Monoclinic CaBiO2Br from first principles

This crystal was derived from CaBiS2Br (C2/m; itself a constructed crystal) by replacing S by O.

Method
VASP relaxed the cell in r2SCAN, with PBE PAW potentials (O, Ca_sv, Br, Bi_d), a 520 eV cutoff, Gaussian smearing of 0.02 eV. That geometry also served for the hybrid HSE06 (VASP). A copy was also relaxed with PBEsol (VASP).

Computing times, on virtual CPUs of a shared Intel Xeon server
Method | k-points | One run
r2SCAN (VASP) | 8×8×3 | 3.3 min on 6 CPUs
PBEsol (VASP) | 8×8×3 | 4.1 min on 2 CPUs
HSE06 (VASP) | 4×4×2 | 7.7 min on 16 CPUs
One run is the wall time to compute the 10-atom cell from scratch, at fixed geometry with those k-points, plus any analysis of its bands, orbitals and charges, which differs between methods.

A machine-learned potential finds that this structure, once disturbed, distorts and gains at least 9 meV per atom. Spin-orbit coupling is left out of the properties listed below, though the crystal holds Bi. The formation energy's elemental references include the Br2 molecule.

Structure
The crystal is monoclinic (C2/m). Its primitive cell in extended XYZ format, in Å:
10
Lattice="6.0887 -1.8478 -0.4323 6.0887 1.8478 -0.4323 -0.7875 0 8.698" pbc="T T T"
O 0.562 0 6.528
O 10.828 0 1.305
O 3.633 0 8.171
O 7.757 0 -0.338
Ca 0 0 0
Ca -0.394 0 4.349
Br 3.929 0 4.966
Br 7.461 0 2.867
Bi 3.509 0 1.354
Bi 7.881 0 6.48

Bi has 3 O at 2.09 to 2.25 Å.

Stability
At 0 K, the machine-learned potential MACE-MPA-0 finds a vibration that is very soft or unstable.

Properties
Property | Method and value
Band gap (eV) | r2SCAN gives 2.48, HSE06 gives 3.15, PBEsol gives 2.04
Formation energy (eV/atom) | r2SCAN gives −2.010, PBEsol gives −1.901
Volume per atom (Å³) | r2SCAN gives 19.45, PBEsol gives 18.74
Harmonic-mean electron mass (m_e) | r2SCAN gives 0.519, PBEsol gives 0.494
Harmonic-mean hole mass (m_e) | r2SCAN gives 1.49, PBEsol gives 1.68

In r2SCAN the gap is indirect; the valence edge is mainly O p and Br p; the conduction edge is mainly Bi p.